Relaxed structures from a DFT study of these cases:
- an O vacancy with 2 N in place of 2 O beside it near the interface of amorphous SiO2 on amorphous InGaZnO4 (model 2)
- an O vacancy near the interface of amorphous SiO2 on amorphous InGaZnO4 (model 2)

They can include metastable forms and reference structures, such as a clean host or a free molecule. Learned potentials proposed many of the starting structures, and made any amorphous part.

A periodic cell (Ga20In20N2O147Si35Zn20, charge -1, net moment 1 μB), relaxed in HSE06:
244
Lattice="11 0 0 0 11 0 0 0 26.7144" pbc="T T T"
In 8.322 5.642 0.017
O 6.929 1.366 0.093
In 0.005 9.038 0.101
O 3.545 9.078 0.129
Zn 9.008 1.132 0.18
O 7.22 3.854 0.491
Zn 10.693 3.499 0.613
O 6.723 6.835 0.733
Zn 5.873 0.071 0.949
O 6.829 9.414 0.905
O 9.746 10.554 0.978
Ga 2.545 10.558 1.105
Zn 2.689 7.59 1.234
O 9.8 7.874 1.385
O 9.468 2.379 1.709
Zn 2.312 2.599 1.735
O 3.98 6.272 1.71
O 4.23 0.03 1.814
O 1.472 9.197 1.803
O 0.943 4.082 2.035
O 9.03 5.316 2.03
O 1.628 0.879 2.15
Zn 10.722 6.513 2.335
In 8.514 9.236 2.286
Zn 10.543 0.764 2.428
In 7.886 3.413 2.581
In 5.74 6.66 2.599
O 3.518 3.373 2.946
O 1.508 6.85 2.924
In 2.864 5.288 3.218
O 6.585 2.022 3.393
O 7.469 7.637 3.45
Ga 4.544 10.28 3.504
O 8.914 10.836 3.531
O 6.746 5.068 3.637
Ga 1.63 8.602 3.638
O 3.523 8.771 3.723
Ga 8.487 5.967 3.79
O 6.345 10.2 3.771
In 0.081 3.644 3.868
Zn 4.779 2.413 4.025
O 0.128 1.656 4.205
Zn 1.889 0.844 4.295
Ga 7.338 0.672 4.438
O 9.126 4.04 4.359
O 4.441 6.284 4.422
O 10.083 6.656 4.383
O 3.843 0.638 4.529
O 0.911 10.021 4.615
O 1.547 4.674 5.078
Zn 6.869 8.681 5.123
Zn 10.066 0.109 5.151
Ga 5.722 5.151 5.332
Ga 3.698 7.729 5.471
O 1.774 7.795 5.533
O 4.536 3.682 5.576
O 8.598 1.344 5.657
O 5.013 9.021 5.965
In 0.223 6.378 6.122
O 6.62 6.726 6.128
O 8.312 9.56 6.076
Ga 2.754 3.655 6.16
O 6.146 0.976 6.272
O 2.303 1.853 6.255
In 8.974 3.252 6.394
O 7.015 4.228 6.415
Ga 1.089 9.509 6.475
In 4.293 0.075 6.56
O 10.998 0.005 6.908
O 3.925 6.684 7.04
O 9.507 5.322 7.063
Zn 7.836 0.406 7.31
Zn 6.133 2.705 7.316
Ga 7.708 5.807 7.337
O 2.691 9.88 7.289
Ga 0.859 1.532 7.419
O 10.835 3.049 7.351
O 10.846 8.337 7.409
Zn 5.529 7.734 7.489
Ga 9.027 8.844 7.572
O 2.795 4.157 7.907
O 8.015 2.294 8.151
O 0.995 6.095 8.155
O 8.18 7.409 8.344
Ga 2.91 6 8.396
O 4.365 0.642 8.618
Zn 10.851 4.551 8.598
O 8.361 10.132 8.759
Zn 3.291 2.574 8.941
O 5.365 3.12 9.033
O 5.402 8.732 9.038
O 1.62 1.52 9.088
O 7.133 5.289 9.071
Ga 0.598 7.829 9.227
In 3.547 9.699 9.22
O 2.501 7.723 9.518
Ga 8.565 2.694 9.848
O 4.084 5.748 9.866
Ga 8.63 6.206 9.868
Ga 5.618 4.698 9.974
O 0.443 9.593 9.987
O 9.452 4.396 10.127
Zn 9.766 10.59 10.068
O 9.947 1.525 10.153
O 10.242 7.111 10.224
In 7.014 8.976 10.271
In 5.293 1.41 10.411
Ga 0.669 1.99 10.565
O 3.688 2.644 10.912
O 1.043 3.77 10.974
O 7.333 2.181 11.144
O 3.425 10.472 11.12
O 6.099 10.679 11.127
Ga 3.62 7.014 11.212
O 7.772 7.151 11.212
O 8.669 9.735 11.524
In 1.479 10.052 11.716
Ga 2.729 3.858 11.812
O 5.948 4.814 11.778
Zn 10.516 4.595 11.947
O 5.163 7.889 11.898
O 0.873 1.047 12.112
In 9.576 7.931 12.288
O 2.529 8.159 12.251
O 3.051 5.604 12.414
In 7.464 0.308 12.499
Zn 6.912 3.427 12.707
O 10.691 6.253 12.798
In 6.588 6.524 12.903
In 4.207 9.53 12.89
Zn 1.379 6.916 13.195
O 0.205 9.047 13.266
O 6.076 1.909 13.512
O 10.312 3.345 13.625
O 2.529 3.354 13.567
O 8.102 4.69 13.601
O 2.35 10.415 13.778
In 0.913 2.009 13.938
O 8.201 7.59 13.874
O 5.714 10.482 13.942
O 8.784 0.555 13.951
In 3.343 4.981 14.509
Si 1.028 9.807 14.459
Si 9.183 4.016 14.611
Si 5.596 0.921 14.699
O 0.083 0.042 14.959
O 1.961 6.456 15.105
O 3.906 8.212 15.132
O 4.082 1.139 15.22
Si 9.454 10.862 15.207
Si 8.116 8.053 15.448
O 8.321 2.963 15.497
Si 5.301 7.362 15.457
O 9.124 9.333 15.479
O 9.958 4.902 15.749
O 1.377 8.893 15.732
O 1.641 2.175 15.8
N 4.766 5.822 15.875
Si 2.507 7.759 15.905
N 6.539 8.258 15.904
O 6.549 1.086 16.006
Si 3.169 2.055 16.171
O 3.928 3.525 16.192
Si 7.931 1.766 16.496
O 8.804 7.047 16.514
O 9.124 0.688 16.551
Si 4.718 4.659 17.1
Si 9.512 5.742 17.063
O 2.828 7.655 17.476
O 3.213 1.581 17.707
O 6.114 4.182 17.698
O 7.812 2.301 18.012
O 8.571 4.861 18.037
O 10.703 6.212 18.062
O 0.773 0.668 18.417
O 3.8 4.937 18.4
Si 7.469 3.794 18.486
Si 2.044 1.638 18.798
Si 2.724 7.957 19.059
O 1.474 3.105 19.168
O 9.863 9.714 19.264
O 3.109 9.481 19.415
Si 10.998 6.559 19.614
O 1.266 7.551 19.596
Si 10.892 10.944 19.564
Si 3.926 5.457 19.929
O 3.759 7.051 19.88
O 2.833 1.053 20.092
O 7.36 3.77 20.096
O 10.008 1.066 20.348
O 0.288 5.156 20.393
O 9.851 7.392 20.431
Si 1.382 3.967 20.539
Si 2.589 10.526 20.541
O 5.352 5.261 20.592
Si 9.358 8.924 20.624
O 0.998 10.34 20.602
O 2.81 4.686 20.803
O 7.774 8.965 21.012
Si 6.518 4.435 21.301
O 1.08 2.921 21.744
Si 9.47 0.549 21.788
O 9.88 9.935 21.849
O 7.852 0.49 21.902
O 3.23 10.341 21.984
O 5.838 3.299 22.222
O 7.395 5.45 22.171
Si 7.317 9.968 22.234
O 5.724 9.873 22.309
O 10.123 1.525 22.89
Si 4.452 10.584 22.988
Si 0.535 2.298 23.126
O 4.847 1.118 23.263
O 9.641 4.966 23.374
O 8.835 7.367 23.366
Si 8.273 5.841 23.465
Si 5.28 2.633 23.558
O 7.889 9.693 23.736
O 1.431 1.249 24.001
O 3.934 3.356 24.15
O 0.517 3.502 24.187
O 0.938 6.027 24.286
Si 8.9 8.608 24.402
O 4.001 9.938 24.386
Si 10.791 4.896 24.479
O 6.427 2.763 24.707
O 7.528 5.57 24.841
O 3.21 7.394 24.777
O 10.328 9.111 24.875
Si 2.068 6.405 25.379
Si 4.032 8.668 25.371
O 5.598 8.267 25.475
Si 1.214 1.299 25.627
Si 3.457 3.539 25.681
O 8.182 8.093 25.793
O 2.797 4.997 25.873
O 10.215 4.891 26.014
O 10.781 1.84 26.142
O 2.353 2.418 26.234
O 1.563 10.854 26.249
Si 6.334 2.829 26.328
O 4.745 3.156 26.624
O 1.331 7.159 26.595
Si 6.765 8.184 26.555

A periodic cell (Ga20In20N2O147Si35Zn20, charge -2), relaxed in HSE06:
244
Lattice="11 0 0 0 11 0 0 0 26.7144" pbc="T T T"
In 8.326 5.644 0.038
O 6.935 1.363 0.121
In 0 9.03 0.096
O 3.529 9.07 0.117
Zn 9.006 1.123 0.204
O 7.212 3.858 0.512
Zn 10.692 3.492 0.628
O 6.719 6.843 0.721
O 6.832 9.417 0.913
Zn 5.889 0.077 1.002
O 9.75 10.542 0.988
Ga 2.538 10.541 1.118
Zn 2.686 7.578 1.237
O 9.789 7.859 1.369
O 9.467 2.372 1.721
O 3.99 6.269 1.704
O 4.225 0.011 1.821
Zn 2.312 2.576 1.763
O 1.465 9.179 1.807
O 0.955 4.063 2.036
O 9.041 5.308 2.032
O 1.628 0.86 2.162
Zn 10.723 6.518 2.342
In 8.516 9.229 2.296
Zn 10.54 0.756 2.453
In 7.891 3.405 2.603
In 5.751 6.654 2.597
O 3.539 3.371 2.934
O 1.52 6.838 2.912
In 2.877 5.281 3.22
O 6.584 2.01 3.394
O 7.481 7.628 3.444
Ga 4.548 10.271 3.514
O 8.906 10.841 3.529
O 6.758 5.066 3.632
Ga 1.621 8.584 3.647
O 3.517 8.769 3.73
Ga 8.505 5.958 3.799
O 6.351 10.197 3.764
In 0.093 3.638 3.872
Zn 4.783 2.41 4.032
O 0.129 1.65 4.211
Zn 1.884 0.833 4.337
O 9.139 4.039 4.357
O 4.457 6.284 4.407
O 10.104 6.659 4.368
O 3.851 0.633 4.539
Ga 7.334 0.676 4.473
O 0.902 10.007 4.614
O 1.56 4.672 5.068
Zn 6.899 8.672 5.13
Zn 10.042 0.061 5.163
Ga 5.735 5.156 5.334
Ga 3.706 7.734 5.458
O 1.77 7.78 5.529
O 4.538 3.687 5.571
O 8.631 1.366 5.662
O 5.038 9.015 5.957
O 8.382 9.526 6.034
O 6.624 6.734 6.129
O 6.192 0.959 6.236
O 2.285 1.864 6.235
Ga 2.756 3.656 6.157
In 0.209 6.375 6.157
In 9.025 3.278 6.425
O 7.037 4.231 6.383
In 4.348 0.04 6.549
Ga 1.083 9.492 6.479
O 0.009 -0.001 6.898
O 9.525 5.334 7.002
O 3.93 6.688 7.002
O 2.704 9.877 7.25
Zn 7.906 0.444 7.334
Zn 6.174 2.701 7.272
Ga 7.751 5.827 7.313
Ga 0.86 1.524 7.419
O 10.864 3.063 7.433
O 10.852 8.323 7.423
Zn 5.532 7.726 7.514
Ga 9.017 8.851 7.596
O 2.789 4.152 7.907
O 8.047 2.317 8.145
O 1.018 6.086 8.191
Ga 2.936 6.004 8.37
O 8.194 7.401 8.356
O 4.397 0.635 8.582
O 8.38 10.17 8.724
Zn 0.051 4.47 8.799
Zn 3.308 2.538 8.899
O 5.367 3.093 8.961
O 7.204 5.241 9.014
O 5.39 8.768 9.036
O 1.644 1.467 9.072
In 3.515 9.736 9.193
Ga 0.579 7.814 9.257
O 2.507 7.752 9.51
O 4.24 5.868 9.716
Ga 8.608 2.665 9.852
Ga 5.654 4.682 9.864
Ga 8.638 6.173 9.89
O 0.41 9.577 9.995
Zn 9.695 10.521 10.112
O 9.963 1.465 10.17
O 9.466 4.361 10.168
O 10.25 7.057 10.258
In 5.312 1.41 10.397
In 6.827 8.822 10.498
Ga 0.688 1.947 10.55
O 3.684 2.638 10.85
O 1.022 3.767 10.854
O 7.35 2.09 11.099
Ga 3.627 7.092 11.095
O 3.367 10.526 11.068
O 5.998 10.657 11.232
O 7.764 7.015 11.293
O 8.566 9.645 11.546
O 5.991 4.693 11.641
Ga 2.739 3.883 11.74
In 1.454 10.045 11.725
O 5.219 7.915 11.857
Zn 10.539 4.621 11.967
O 0.948 1.09 12.127
O 2.909 5.681 12.079
O 2.607 8.217 12.273
In 9.52 7.873 12.4
In 7.446 0.282 12.54
Zn 6.97 3.387 12.638
In 4.219 9.617 12.819
O 10.742 6.272 12.862
In 6.46 6.324 12.979
Zn 1.523 6.79 13.164
O 0.167 9.128 13.204
O 6.163 1.9 13.505
O 2.686 3.518 13.518
O 10.392 3.377 13.626
O 8.136 4.621 13.595
O 2.369 10.41 13.802
O 8.841 0.498 13.927
In 1.09 2.136 13.893
O 8.018 7.524 13.926
O 5.621 10.536 14.002
In 4.012 5.194 14.239
Si 1.034 9.781 14.444
Si 9.232 3.986 14.617
Si 5.583 0.996 14.719
O 0.143 0.026 15.022
O 2.373 6.433 14.967
O 4.095 1.401 15.191
Si 9.516 10.809 15.185
O 9.259 9.239 15.354
O 8.44 2.88 15.502
Si 8.093 8.1 15.474
O 3.96 8.456 15.6
O 1.323 8.723 15.62
O 1.655 2.381 15.782
O 9.922 4.924 15.771
Si 2.538 7.708 15.947
O 6.538 1.138 16.025
N 6.627 8.629 15.994
Si 3.2 2.365 16.122
O 3.97 3.84 16.129
Si 5.33 7.727 16.13
Si 7.968 1.717 16.506
N 5.007 6.203 16.545
O 8.701 7.037 16.539
O 9.079 0.553 16.55
Si 9.428 5.739 17.082
Si 4.726 4.778 17.283
O 2.511 7.514 17.551
O 3.226 1.854 17.656
O 6.011 3.964 17.81
O 7.902 2.268 18.026
O 8.456 4.857 18.023
O 10.604 6.202 18.113
O 0.795 0.726 18.392
Si 7.431 3.727 18.509
O 3.732 4.792 18.567
Si 2.073 1.714 18.75
Si 2.599 7.882 19.108
O 1.443 3.124 19.231
O 9.903 9.737 19.248
O 3.019 9.419 19.392
Si 10.902 0.004 19.537
Si 10.902 6.525 19.667
O 1.182 7.498 19.763
O 3.7 7.019 19.899
O 2.917 1.033 19.966
Si 3.858 5.426 20.037
O 7.341 3.749 20.128
O 9.98 1.094 20.328
O 0.174 5.115 20.445
O 9.749 7.397 20.435
Si 2.595 10.544 20.48
Si 1.317 3.971 20.599
Si 9.341 8.954 20.59
O 1 10.448 20.608
O 5.29 5.247 20.708
O 2.709 4.729 20.937
O 7.752 9.017 20.966
Si 6.496 4.408 21.331
Si 9.452 0.562 21.767
O 1.049 2.882 21.774
O 9.865 9.951 21.824
O 7.833 0.511 21.892
O 3.248 10.383 21.924
O 5.843 3.249 22.248
O 7.383 5.418 22.2
Si 7.309 9.987 22.217
O 5.718 9.867 22.312
O 10.093 1.509 22.901
Si 4.434 10.57 22.975
Si 0.507 2.268 23.153
O 4.844 1.087 23.322
O 9.641 4.966 23.39
O 8.814 7.363 23.361
Si 8.268 5.834 23.479
Si 5.281 2.606 23.59
O 7.897 9.701 23.711
O 1.405 1.218 24.02
O 3.935 3.336 24.173
O 0.493 3.475 24.211
O 0.947 5.996 24.294
O 3.938 9.883 24.337
Si 8.895 8.611 24.388
Si 10.788 4.879 24.494
O 6.429 2.753 24.735
O 3.229 7.345 24.796
O 7.534 5.572 24.863
O 10.329 9.098 24.863
Si 2.071 6.374 25.394
Si 4.019 8.651 25.364
O 5.597 8.297 25.47
Si 1.202 1.276 25.645
Si 3.453 3.51 25.703
O 8.174 8.117 25.783
O 2.785 4.963 25.899
O 10.215 4.883 26.028
O 10.775 1.826 26.162
O 2.353 2.383 26.243
O 1.545 10.828 26.263
Si 6.335 2.822 26.355
O 4.742 3.133 26.647
O 1.328 7.144 26.596
Si 6.764 8.198 26.552

A periodic cell (Ga20In20N2O147Si35Zn20, charge -2), relaxed in HSE06:
244
Lattice="11 0 0 0 11 0 0 0 26.7144" pbc="T T T"
In 8.316 5.654 0.037
O 6.931 1.369 0.13
In 10.991 9.034 0.094
O 3.525 9.058 0.129
Zn 9.001 1.131 0.203
O 7.207 3.86 0.507
Zn 10.687 3.502 0.62
O 6.694 6.839 0.718
O 6.819 9.415 0.908
Zn 5.881 0.078 0.991
O 9.74 10.547 0.982
Ga 2.536 10.533 1.114
Zn 2.675 7.564 1.229
O 9.781 7.867 1.369
O 9.471 2.381 1.723
Zn 2.314 2.568 1.741
O 3.977 6.249 1.686
O 4.221 0.015 1.817
O 1.458 9.175 1.803
O 0.962 4.061 2.026
O 9.04 5.312 2.027
O 1.627 0.855 2.156
Zn 10.714 6.531 2.343
In 8.505 9.236 2.288
Zn 10.541 0.755 2.445
In 7.886 3.407 2.596
In 5.735 6.646 2.588
O 3.527 3.35 2.936
O 1.515 6.832 2.907
In 2.865 5.265 3.198
O 6.588 2.011 3.399
O 7.473 7.626 3.426
Ga 4.559 10.267 3.504
O 8.915 10.844 3.522
O 6.755 5.058 3.616
Ga 1.636 8.579 3.636
O 3.535 8.757 3.705
Ga 8.498 5.961 3.792
O 6.363 10.202 3.754
In 0.086 3.632 3.853
Zn 4.782 2.399 4.031
O 0.136 1.648 4.207
Zn 1.898 0.837 4.316
O 9.139 4.04 4.353
O 4.445 6.265 4.384
O 10.097 6.667 4.364
O 3.863 0.619 4.541
Ga 7.346 0.679 4.47
O 0.924 10.009 4.6
O 1.549 4.669 5.066
Zn 6.911 8.667 5.11
Zn 10.053 0.056 5.154
Ga 5.727 5.137 5.313
Ga 3.726 7.721 5.438
O 1.794 7.777 5.515
O 4.531 3.682 5.56
O 8.644 1.363 5.66
O 5.053 9.008 5.935
O 8.396 9.528 6.01
Ga 2.755 3.654 6.146
In 0.226 6.362 6.137
O 6.622 6.713 6.075
O 2.294 1.862 6.217
O 6.206 0.955 6.255
In 9.045 3.274 6.421
O 7.031 4.204 6.371
Ga 1.114 9.499 6.454
In 4.371 0.023 6.551
O 0.022 10.994 6.889
O 9.528 5.335 6.983
O 3.973 6.682 6.984
Zn 7.922 0.431 7.326
Zn 6.194 2.694 7.324
Ga 7.739 5.8 7.261
O 2.721 9.877 7.258
Ga 0.877 1.519 7.397
O 10.889 3.063 7.432
O 10.884 8.332 7.392
Zn 5.569 7.732 7.501
Ga 9.04 8.828 7.558
O 2.809 4.135 7.905
O 8.068 2.312 8.137
O 1.072 6.095 8.164
Ga 2.984 5.995 8.349
O 8.137 7.4 8.263
O 4.404 0.652 8.588
O 8.422 10.145 8.707
Zn 0.158 4.448 8.81
Zn 3.342 2.516 8.882
O 5.404 3.087 9.031
O 7.22 5.217 8.992
O 5.44 8.838 8.987
O 1.667 1.424 9.05
Ga 0.671 7.851 9.193
In 3.544 9.743 9.21
O 2.57 7.764 9.5
O 4.297 5.882 9.679
Ga 8.608 2.715 9.836
Ga 8.661 6.188 9.781
Ga 5.69 4.697 9.906
O 10.219 7.183 10.048
O 0.514 9.586 10.041
Zn 9.793 10.537 10.037
O 9.483 4.4 10.134
O 9.951 1.488 10.154
In 6.907 8.906 10.426
In 5.269 1.364 10.458
Ga 0.692 1.915 10.504
O 1.017 3.747 10.726
O 3.669 2.625 10.852
O 7.358 2.186 11.109
Ga 3.721 7.082 11.09
O 3.511 10.524 11.118
O 7.853 7.107 11.17
O 6.12 10.688 11.269
O 8.674 9.715 11.488
Ga 2.686 3.889 11.662
O 5.988 4.843 11.709
O 5.306 7.906 11.798
In 1.586 10.088 11.773
Zn 10.546 4.584 11.909
O 2.975 5.654 12.021
O 0.925 1.099 12.11
In 9.795 7.939 12.1
O 2.715 8.211 12.299
In 7.622 0.403 12.444
O 10.996 6.288 12.457
Zn 6.82 3.412 12.673
In 6.772 6.465 12.886
In 4.315 9.501 12.936
Zn 1.627 6.774 13.172
O 0.251 9.12 13.181
O 2.515 3.5 13.431
O 6.14 1.829 13.463
O 10.314 3.488 13.622
O 7.997 4.656 13.599
O 8.791 7.288 13.764
O 2.367 10.438 13.849
O 8.97 0.683 13.861
In 0.961 2.152 13.874
In 3.822 5.022 14.216
O 5.584 10.481 14.171
Si 1.046 9.757 14.467
Si 9.13 4.07 14.61
Si 5.56 0.99 14.732
N 6.503 7.599 14.692
O 2.132 6.284 15.042
Si 8.13 7.9 15.085
Si 9.405 10.84 15.144
O 0.042 10.859 15.106
O 4.083 1.469 15.179
O 8.669 9.422 15.216
O 3.96 8.092 15.344
O 8.387 2.933 15.484
Si 5.204 7.005 15.518
O 1.363 8.7 15.632
O 1.581 2.303 15.747
O 9.737 5.065 15.754
Si 2.496 7.589 15.92
O 6.522 1.188 16.033
Si 3.116 2.317 16.146
O 3.798 3.821 16.238
O 9.049 0.609 16.52
Si 7.949 1.779 16.511
O 8.534 7.219 16.512
N 5.162 6.126 16.86
Si 9.192 5.861 17.061
Si 4.639 4.684 17.395
O 2.58 7.493 17.526
O 3.121 1.733 17.65
O 5.822 3.713 17.933
O 8.141 4.984 17.913
O 7.95 2.344 18.026
O 10.362 6.24 18.122
O 0.708 0.693 18.43
Si 7.314 3.743 18.511
O 3.62 4.744 18.661
Si 1.996 1.666 18.778
Si 2.568 7.855 19.085
O 1.397 3.095 19.239
O 9.817 9.719 19.296
O 2.967 9.393 19.399
Si 10.811 6.527 19.644
O 1.1 7.486 19.637
Si 10.833 10.97 19.584
O 2.838 1 20
O 3.594 6.996 19.972
O 7.324 3.812 20.132
Si 3.771 5.406 20.11
O 9.931 1.071 20.382
O 0.116 5.104 20.386
O 9.718 7.388 20.504
Si 2.535 10.5 20.498
Si 1.246 3.954 20.598
Si 9.284 8.935 20.647
O 0.939 10.39 20.632
O 5.21 5.234 20.772
O 2.621 4.705 21.012
O 7.697 8.993 21.017
Si 6.46 4.424 21.346
Si 9.395 0.547 21.818
O 0.935 2.867 21.764
O 7.775 0.496 21.93
O 9.809 9.936 21.878
O 3.195 10.348 21.942
O 7.343 5.442 22.213
O 5.856 3.229 22.252
O 5.664 9.849 22.342
Si 7.253 9.972 22.258
O 10.031 1.492 22.956
Si 4.381 10.566 22.986
Si 0.449 2.262 23.164
O 4.796 1.087 23.31
O 9.617 4.974 23.385
O 8.795 7.369 23.373
Si 8.243 5.841 23.483
Si 5.267 2.595 23.585
O 7.843 9.694 23.752
O 1.375 1.219 24.014
O 3.931 3.346 24.167
O 0.465 3.476 24.214
O 0.931 5.998 24.285
Si 8.871 8.614 24.402
O 3.9 9.898 24.364
Si 10.768 4.886 24.488
O 6.413 2.729 24.735
O 3.216 7.346 24.794
O 7.515 5.568 24.868
O 10.303 9.113 24.869
Si 2.055 6.374 25.385
Si 4.005 8.65 25.369
O 5.585 8.303 25.463
Si 1.194 1.274 25.642
Si 3.445 3.514 25.695
O 8.165 8.099 25.798
O 2.766 4.962 25.891
O 10.201 4.893 26.025
O 10.773 1.828 26.169
O 2.351 2.38 26.233
O 1.541 10.826 26.259
Si 6.326 2.824 26.354
O 4.733 3.143 26.645
O 1.313 7.145 26.587
Si 6.745 8.194 26.551

A periodic cell (Ga20In20N2O147Si35Zn20, charge +2), relaxed in HSE06:
244
Lattice="11 0 0 0 11 0 0 0 26.7144" pbc="T T T"
In 8.348 5.699 0.046
In 0.038 9.047 0.066
O 3.524 9.076 0.074
Zn 9.026 1.19 0.213
O 6.975 1.437 0.168
Zn 10.743 3.535 0.608
O 7.217 3.922 0.58
O 6.705 6.876 0.72
Zn 5.882 0.098 0.866
O 6.823 9.442 0.909
O 9.767 10.594 1.039
Ga 2.581 10.515 1.082
Zn 2.723 7.563 1.19
O 9.811 7.915 1.359
Zn 2.367 2.56 1.718
O 4.004 6.248 1.702
O 4.269 0.004 1.788
O 9.555 2.407 1.776
O 1.516 9.169 1.809
O 1.032 4.058 2.024
O 9.107 5.362 2.046
O 1.673 0.84 2.167
Zn 10.758 6.578 2.327
In 8.49 9.235 2.282
Zn 10.59 0.746 2.469
In 7.951 3.441 2.606
In 5.779 6.628 2.583
O 1.546 6.83 2.937
O 3.496 3.304 3.039
In 2.891 5.256 3.175
O 6.672 2.045 3.442
O 7.51 7.641 3.438
Ga 4.663 10.255 3.455
O 9.034 10.826 3.535
Ga 1.72 8.579 3.619
O 6.834 5.077 3.653
O 3.628 8.752 3.715
In 0.139 3.587 3.822
Ga 8.559 5.995 3.803
O 6.47 10.21 3.782
Zn 4.861 2.401 4.013
O 0.206 1.593 4.208
Zn 2.001 0.792 4.256
O 9.223 4.05 4.376
O 4.529 6.241 4.403
O 10.131 6.732 4.393
O 3.97 0.597 4.505
Ga 7.391 0.71 4.501
O 1.01 9.984 4.625
O 1.6 4.633 5.073
Zn 6.993 8.672 5.119
Zn 10.117 10.981 5.189
Ga 5.824 5.15 5.342
Ga 3.825 7.714 5.417
O 1.891 7.759 5.543
O 4.652 3.654 5.604
O 8.722 1.324 5.685
O 5.132 9.009 5.968
Ga 2.854 3.59 6.056
In 0.303 6.34 6.082
O 6.769 6.751 6.142
O 8.49 9.524 6.053
O 2.437 1.782 6.183
O 6.276 0.953 6.287
In 9.108 3.272 6.415
O 7.115 4.228 6.424
In 4.417 0.044 6.523
Ga 1.221 9.423 6.457
O 0.083 10.9 6.915
O 9.641 5.315 7.032
O 4.112 6.662 6.978
Ga 0.999 1.416 7.316
Zn 6.248 2.7 7.321
O 10.998 2.949 7.277
Ga 7.865 5.814 7.31
O 2.799 9.882 7.28
Zn 7.971 0.438 7.354
Zn 5.66 7.754 7.491
O 10.994 8.293 7.479
Ga 9.19 8.826 7.564
O 2.818 4.083 7.846
O 1.239 6.137 8.114
O 8.138 2.317 8.176
Ga 3.116 5.959 8.291
Zn 0.758 4.257 8.429
O 8.402 7.398 8.43
O 4.535 0.573 8.635
O 8.5 10.121 8.752
Zn 3.43 2.509 8.931
O 1.779 1.388 8.987
O 7.256 5.277 9.021
O 5.424 3.018 9.051
O 5.547 8.721 9.079
Ga 0.766 7.725 9.243
In 3.656 9.693 9.185
O 2.694 7.761 9.596
O 4.284 5.734 9.712
Ga 8.662 2.696 9.889
Ga 5.751 4.632 9.872
Ga 8.801 6.071 9.854
Zn 9.959 10.561 10.015
O 0.528 9.414 10.135
O 10.036 1.496 10.192
In 7.239 8.9 10.22
O 1.194 3.803 10.316
Ga 0.804 1.945 10.421
O 9.364 4.346 10.412
O 10.557 6.814 10.357
In 5.257 1.252 10.534
O 3.718 2.646 11.002
O 7.372 2.042 11.127
Ga 3.795 7.003 11.07
O 3.578 10.582 11.092
O 8.046 7.115 11.203
O 6.22 10.499 11.367
Zn 10.947 4.889 11.472
O 8.863 9.705 11.49
Ga 2.684 3.96 11.667
O 6.03 4.727 11.682
O 5.398 7.693 11.831
In 1.645 10.017 11.795
O 1.029 0.981 11.953
O 2.986 5.701 12.108
In 9.884 7.91 12.226
In 7.8 0.371 12.391
O 2.867 8.356 12.367
In 4.684 9.513 12.601
Zn 6.67 3.254 12.69
In 6.839 6.321 12.745
O 1.32 3.692 12.869
O 0.066 6.167 12.951
Zn 1.866 6.954 13.203
O 0.377 9.082 13.303
O 6.096 1.594 13.435
In 0.634 1.913 13.776
O 7.721 4.536 13.79
O 8.644 7.374 13.814
O 10.028 3.274 14.034
O 8.902 0.376 14.05
O 4.836 10.508 14.332
In 0.535 4.829 14.566
O 1.091 0.22 14.69
Si 5.189 1.032 14.685
O 3.822 1.929 14.847
Si 8.76 3.875 14.823
N 6.335 7.033 14.753
Si 0.505 9.761 14.814
O 1.725 6.41 15.218
Si 7.86 7.747 15.155
O 3.788 7.873 15.336
O 7.584 9.336 15.275
O 1.483 3.147 15.403
Si 8.758 10.463 15.369
O 10.096 9.602 15.577
O 7.982 2.842 15.738
O 9.598 4.968 15.822
Si 5.075 7.092 15.763
O 1.505 8.959 15.783
Si 2.957 2.762 15.937
O 6.026 1.185 16.089
Si 2.315 7.643 16.074
O 3.793 4.13 16.235
O 8.484 0.388 16.647
O 8.402 7.134 16.552
Si 7.468 1.632 16.68
Si 9.08 5.808 17.177
N 5.194 6.272 17.156
O 2.738 1.933 17.288
Si 4.539 4.741 17.526
O 2.639 7.477 17.631
O 8.074 4.842 17.949
O 5.71 3.791 18.024
O 7.589 2.179 18.191
O 10.282 6.217 18.155
O 0.53 0.803 18.344
Si 1.845 1.759 18.606
Si 7.193 3.674 18.642
O 3.506 4.915 18.731
O 1.326 3.172 19.203
Si 2.516 7.9 19.206
O 9.807 9.754 19.296
O 2.933 9.431 19.433
Si 10.755 0.06 19.568
O 1.014 7.524 19.613
O 2.86 1.058 19.654
Si 10.746 6.543 19.695
O 3.493 7.049 20.149
O 7.268 3.832 20.228
Si 3.694 5.461 20.254
O 9.831 1.127 20.377
O 0.072 5.129 20.422
Si 2.537 10.669 20.408
O 9.648 7.419 20.502
Si 1.181 3.95 20.618
Si 9.252 8.984 20.649
O 0.943 10.592 20.579
O 5.159 5.247 20.815
O 7.667 9.039 21.007
O 2.557 4.682 21.078
Si 6.408 4.462 21.445
O 0.89 2.822 21.738
Si 9.347 0.582 21.83
O 3.223 10.684 21.844
O 9.805 9.978 21.862
O 7.732 0.525 21.95
O 5.812 3.249 22.314
O 7.295 5.502 22.266
O 5.612 9.874 22.303
Si 7.202 10.001 22.253
O 10.004 1.499 22.977
Si 4.362 10.63 22.966
Si 0.426 2.253 23.17
O 9.595 4.99 23.395
O 8.827 7.401 23.392
O 4.871 1.074 23.473
Si 8.24 5.886 23.514
Si 5.277 2.613 23.668
O 7.8 9.704 23.741
O 1.365 1.225 24.028
O 3.923 3.349 24.22
O 0.459 3.486 24.197
O 3.796 9.834 24.244
O 0.927 6.005 24.29
Si 8.856 8.663 24.401
Si 10.76 4.894 24.481
O 6.431 2.825 24.797
O 3.244 7.296 24.809
O 7.518 5.624 24.903
O 10.272 9.214 24.883
Si 3.996 8.648 25.308
Si 2.052 6.363 25.391
O 5.59 8.37 25.441
Si 1.191 1.276 25.649
Si 3.443 3.521 25.741
O 8.173 8.141 25.807
O 2.728 4.95 25.945
O 10.211 4.903 26.031
O 10.779 1.848 26.188
O 2.364 2.358 26.273
O 1.514 10.824 26.281
Si 6.339 2.892 26.41
Si 6.742 8.224 26.534
O 1.318 7.165 26.589
O 4.734 3.169 26.709
